Relaxed structures from a DFT study of an O vacancy near the interface of amorphous Al2O3 on amorphous InGaZn4O7

They can include metastable forms and reference structures, such as a clean host or a free molecule. Learned potentials proposed many of the starting structures, and made any amorphous part.

A reaction's end (Al52Ga11H2In11O154Zn44, charge +2), relaxed in HSE06:
274
Lattice="11 0 0 0 11 0 0 0 25.5228" pbc="T T T"
O 2.172 0.318 0.001
Al 3.612 1.346 0.048
Zn 3.566 4.382 0.054
Zn 0.545 1.327 0.183
O 5.511 3.873 0.165
O 8.556 7.756 0.185
Al 10.687 4.575 0.354
Zn 2.237 6.975 0.381
Zn 10.512 7.903 0.429
Zn 5.088 8.645 0.391
Ga 6.635 0.496 0.507
O 6.988 9.727 0.587
In 7.57 5.822 0.673
O 3.201 8.841 0.781
Zn 8.614 2.299 1.409
O 2.991 5.603 1.431
O 6.015 7.2 1.426
O 3.947 1.87 1.704
O 10.425 1.556 1.824
O 6.862 1.362 2.109
O 7.768 3.978 2.064
O 10.86 4.467 2.14
O 0.873 7.595 2.096
In 7.74 8.442 2.116
In 5.723 3.19 2.246
Zn 4.461 6.521 2.364
Zn 1.358 5.692 2.57
O 8.666 6.586 2.57
Zn 2.367 8.89 2.605
Zn 10.691 10.887 2.752
O 9.534 9.348 2.939
Ga 3.056 0.956 3.047
O 1.672 10.679 3.033
Zn 0.329 2.775 3.163
O 4.887 4.87 3.282
Zn 10.476 7.675 3.514
In 8.942 4.808 3.632
O 3.797 7.907 3.612
O 6.957 9.585 3.631
Zn 6.3 0.63 3.841
O 2.165 2.418 3.834
O 4.391 10.998 3.848
O 5.499 2.531 4.362
O 1.964 5.44 4.441
Zn 5.277 8.955 4.411
In 3.469 3.846 4.581
Ga 8.645 10.004 4.578
O 10.206 3.377 4.707
O 10.283 0.155 4.762
Zn 5.771 5.716 4.799
O 0.932 8.381 4.849
O 9.957 6.304 5.021
Zn 2.608 7.291 5.051
Zn 1.064 10.332 5.055
O 7.67 0.423 5.334
O 7.58 4.996 5.278
O 6.362 7.363 5.518
Zn 4.259 0.464 5.735
In 0.388 4.832 5.724
O 8.926 8.635 5.781
Zn 9.392 1.543 5.879
Ga 8.137 6.861 5.87
O 4.634 4.648 6.053
O 2.389 0.198 6.196
In 6.426 3.227 6.157
O 5.095 9.735 6.193
In 10.756 7.967 6.562
O 1.77 3.564 6.702
O 3.244 7.712 6.822
Zn 1.438 1.667 6.853
Zn 6.644 10.787 6.889
O 5.364 1.452 7.048
O 8.151 2.421 7.125
Zn 5.286 8.082 7.146
O 0.552 6.168 7.399
Zn 2.751 9.568 7.439
O 10.691 1.446 7.575
O 0.764 9.376 7.611
O 8.706 6.891 7.707
Zn 4.658 5.107 7.93
O 6.219 4.021 8.191
Zn 2.302 6.793 8.204
Zn 9.661 2.831 8.467
Ga 1.921 3.79 8.545
O 5.595 6.754 8.485
O 6.812 9.711 8.472
Zn 4.175 1.176 8.566
Zn 0.064 10.83 8.632
Zn 6.905 2.287 8.724
Zn 7.285 5.643 8.713
Zn 10.239 5.733 8.893
O 3.806 10.299 8.918
O 2.575 2.151 9.041
O 3.088 5.098 9.08
In 8.319 8.484 9.108
O 8.77 4.474 9.208
O 0.356 4.018 9.437
O 9.513 10.09 9.683
O 5.639 1.38 9.943
O 2.396 7.704 9.854
O 8.536 2.029 10.054
Zn 5.695 10.242 10.06
O 10.414 7.072 10.286
Zn 5.55 7.304 10.334
O 1.137 10.959 10.293
O 7.547 7.075 10.412
Ga 8.518 0.327 10.727
In 2.834 9.617 10.677
Ga 8.375 3.731 10.887
In 2.105 1.675 11.044
Zn 3.514 5.117 11.046
Ga 1.07 7.252 10.982
O 4.757 8.863 11.195
Zn 10.747 9.91 11.344
Ga 5.414 2.396 11.428
O 6.626 3.804 11.402
Zn 0.329 4.374 11.386
O 7.16 10.369 11.371
O 3.761 3.243 11.696
O 9.504 4.854 11.812
O 4.935 6.146 11.824
Zn 8.963 6.909 11.782
O 3.406 0.304 11.902
O 1.681 5.749 12
O 1.181 8.773 12.008
O 9.676 0.316 12.162
O 0.646 2.628 12.184
Zn 6.39 5.243 12.74
O 9.427 8.564 12.764
Zn 4.785 7.916 12.9
Zn 7.816 9.651 13.037
Ga 10.134 1.811 13.064
O 5.601 1.551 13.154
O 8.504 2.702 13.182
Al 4.037 0.578 13.501
O 7.941 6.128 13.647
Zn 9.155 4.63 13.742
Zn 0.118 8.607 13.676
Zn 4.168 3.413 13.786
Al 2.037 6.134 13.756
O 3.054 7.579 13.814
H 5.263 6.303 14.042
O 6.405 8.417 14.075
Ga 7.01 2.302 14.206
Zn 1.435 2.774 14.212
O 3.13 1.825 14.264
O 6.087 3.994 14.355
O 2.665 4.618 14.431
O 4.2 10.03 14.433
O 0.091 1.299 14.479
O 10.724 3.989 14.499
O 0.575 6.804 14.528
O 7.218 10.742 14.623
H 4.81 6.261 14.654
O 1.265 9.707 14.847
Al 7.506 7.288 14.943
Al 2.839 8.901 14.956
Al 5.82 9.804 15.261
Al 0.335 0.027 15.588
O 7.747 1.911 15.888
O 9.042 7.818 15.853
Al 8.1 0.216 16.047
Al 10.639 6.97 15.965
O 9.675 10.429 15.974
Al 5.908 4.746 16.088
O 4.273 5.662 16.136
Al 10.829 3.891 16.208
Al 3.136 4.234 16.244
O 6.701 6.406 16.204
O 4.647 3.227 16.293
O 1.537 3.276 16.334
O 5.362 0.16 16.603
O 3.04 8.217 16.568
O 10.174 5.502 16.744
O 6.394 8.897 16.7
O 7.423 4.211 17.01
O 0.837 0.575 17.097
O 0.229 8.228 17.093
Al 9.645 9.058 17.065
Al 4.888 1.752 17.227
O 9.845 3.01 17.297
Al 1.609 1.986 17.595
Al 7.973 2.584 17.581
Al 3.57 6.487 17.566
Al 8.636 5.297 17.685
Al 6.436 7.429 17.805
O 7.754 10.945 17.777
O 2.898 4.801 17.925
Al 1.835 8.598 17.859
O 3.282 1.507 17.967
Al 6.096 10.217 18.015
O 6.216 2.355 18.285
O 5.068 6.5 18.507
O 7.819 6.593 18.558
O 2.401 7.187 18.68
O 9.456 9.433 18.755
O 2.197 10.008 18.813
O 1.096 2.939 18.976
O 8.823 1.883 19.08
O 5.942 8.783 19.077
Al 10.212 3.063 19.171
O 9.158 4.549 19.231
O 5.094 0.129 19.332
Al 8.94 0.14 19.306
Al 3.325 0.287 19.259
Al 2.479 4.202 19.536
Al 5.754 3.117 19.784
O 3.949 3.152 20.091
O 6.468 4.705 20.124
O 1.111 5.292 20.12
Al 9.99 8.499 20.13
Al 8.161 5.632 20.238
Al 5.195 5.923 20.174
O 0.716 8.405 20.154
O 10.666 0.25 20.286
Al 2.009 6.958 20.389
Al 1.165 10.137 20.438
O 9.291 7.008 20.518
Al 5.033 8.638 20.601
O 7.738 10.813 20.593
O 3.55 5.588 20.657
O 2.443 0.391 20.787
Al 6.09 0.356 20.907
O 10.537 3.003 20.99
O 3.302 8.329 21
O 5.869 2.075 21.185
O 5.86 7.168 21.233
Al 0.563 4.343 21.467
Al 10.742 1.402 21.714
O 9.517 9.196 21.691
O 5.277 9.989 21.672
Al 4.204 2.651 21.862
O 2.203 3.74 22.051
O 8.366 5.555 22.087
O 1.826 6.639 22.172
Al 9.014 7.295 22.25
Al 8.387 10.481 22.266
O 0.934 10.078 22.367
O 9.222 1.12 22.547
Al 3.276 5.339 22.544
Al 2.344 0.31 22.589
O 3.939 1.15 22.77
O 4.707 4.097 22.82
Al 2.971 8.07 22.777
O 6.819 0.324 23.001
O 1.069 1.608 22.956
O 10.783 4.806 22.992
O 7.619 7.949 23.04
Al 5.965 7.227 23.129
O 4.203 6.827 23.182
O 10.433 7.496 23.305
O 7.549 3.38 23.412
Al 8.956 4.569 23.379
Al 10.606 9.316 23.396
Al 5.052 10.563 23.403
O 3.242 9.848 23.496
Al 7.883 1.66 23.56
Al 0.813 6.353 23.683
Al 1.645 3.258 23.794
O 8.954 9.953 23.927
Al 6.036 4.218 24.009
O 2.267 5.08 24.098
O 5.735 8.873 24.103
O 6.525 5.879 24.238
O 1.929 7.87 24.24
Al 7.693 8.895 24.582
O 3.02 2.732 24.765
Al 2.113 9.574 25.02
O 5.037 0.411 25.09
O 0.392 3.159 25.112
O 0.293 9.547 25.098
O 9.072 4.728 25.151
O 8.003 1.469 25.278
O 0.34 6.144 25.443
